Relaxed point defects in CuGaS2 (I-42d)

Each is one defect in a periodic cell, named by the atoms that it adds and removes. Nearby atoms may have rearranged, and its site needn't be the most stable one. Unless it was free, the lattice is the bulk crystal's, which may come from another functional.

One interstitial H atom (Cu12Ga12HS24, atomic moments summing to 0.8 μB), loosely relaxed in r2SCAN+rVV10:
49
Lattice="2.6492 -7.9475 -5.2361 2.6492 7.9475 -5.2361 7.9475 -2.6492 5.2361" pbc="T T T"
Cu 5.126 -2.882 -8.066
Ga 7.932 -0.047 -7.85
Cu 5.259 2.617 -7.814
S 6.523 -1.381 -6.632
S 3.884 1.399 -6.466
S 3.941 -3.999 -6.449
Cu 7.903 -2.623 -5.298
Ga 5.263 0 -5.288
Cu 2.666 -7.91 -5.242
Ga 5.317 -5.322 -5.204
S 9.256 -1.341 -3.967
S 6.642 1.277 -3.971
S 3.974 -6.628 -3.897
S 6.65 -3.972 -3.937
S 11.909 -3.88 -3.928
S 3.981 -1.321 -3.925
S 4.188 3.968 -3.921
Cu 7.951 -0.035 -2.652
Cu 7.931 -5.311 -2.61
Ga 5.324 -2.647 -2.642
Ga 10.579 -2.596 -2.589
Cu 2.664 -0.027 -2.597
Ga 5.401 2.597 -2.591
S 9.229 1.354 -1.385
S 9.274 -9.272 -1.324
S 6.608 -6.647 -1.316
S 4.004 -3.981 -1.35
S 9.27 -3.986 -1.32
S 1.327 -1.331 -1.291
S 6.631 -1.317 -1.313
S 3.982 1.324 -1.321
S 6.647 3.98 -1.292
Ga 7.949 -7.957 -0.013
Cu 5.301 -5.305 -0.011
Cu 10.575 -5.278 0.039
Ga 7.941 -2.666 -0.017
Ga 2.737 -2.623 -0.044
Cu 5.32 0.02 -0.007
Ga 7.977 2.664 0.032
Cu 10.369 0.305 0.286
S 9.266 -6.636 1.313
S 6.617 -3.979 1.294
S 9.252 -1.386 1.345
S 4.012 -1.306 1.304
S 6.621 1.338 1.313
H 9.588 1.368 1.336
Ga 7.959 -5.287 2.599
Cu 5.306 -2.656 2.617
Ga 7.958 0.015 2.616
